Relaxed structures: PdS2 on SnSe

In the stack, the two sheets are strained by up to about 3% to share a cell.

The stack (Pd10S20Se16Sn16), relaxed in r2SCAN+rVV10:
62
Lattice="12.197 0 0 0.5486 12.2637 0 0 0 21.3201" pbc="T T F"
Sn 3.154 0.117 7.018
Sn 9.259 0.114 7.008
Sn 0.25 3.173 7.026
Sn 6.351 3.185 7.016
Sn 3.445 6.255 7.008
Sn 9.53 6.252 7.022
Sn 0.53 9.319 6.978
Sn 6.623 9.315 6.997
Se 12.358 6.008 7.126
Se 3.077 2.942 7.246
Se 9.174 2.942 7.223
Se 6.525 12.145 7.156
Se 6.263 6.009 7.269
Se 3.347 9.075 7.265
Se 9.442 9.073 7.282
Se 12.62 12.143 7.285
Se 12.502 9.079 9.638
Se 6.144 2.968 9.695
Se 12.234 2.959 9.718
Se 3.222 6.009 9.678
Se 9.326 6.008 9.71
Se 6.394 9.083 9.674
Se 9.559 12.144 9.68
Se 3.473 12.153 9.705
Sn 6.173 0.124 9.845
Sn 0.384 6.232 9.808
Sn 3.311 3.192 9.918
Sn 9.403 3.176 9.902
Sn 6.499 6.238 9.944
Sn 0.101 0.122 9.963
Sn 3.573 9.313 9.952
Sn 9.679 9.321 9.961
S 9.358 1.095 13.017
S 1.83 1.82 12.994
S 4.584 3.558 12.994
S 9.252 4.282 13.029
S 4.485 6.748 13.017
S 7.259 8.468 13.03
S 2.47 10.9 13.021
S 12.006 6.011 13.07
S 11.909 9.183 13.053
S 7.157 11.623 13.064
Pd 0.303 0.169 13.633
Pd 4.025 1.393 13.631
Pd 7.733 2.621 13.646
Pd 2.967 5.079 13.644
Pd 6.686 6.305 13.641
Pd 11.452 3.841 13.653
Pd 10.388 7.53 13.688
Pd 1.914 8.748 13.668
Pd 5.621 9.981 13.663
Pd 9.35 11.201 13.681
S 6.213 0.982 14.312
S 10.894 1.694 14.317
S 1.455 3.414 14.287
S 6.125 4.152 14.31
S 8.868 5.879 14.332
S 1.368 6.597 14.347
S 4.109 8.331 14.324
S 11.543 10.787 14.335
S 4.012 11.51 14.311
S 8.779 9.054 14.355
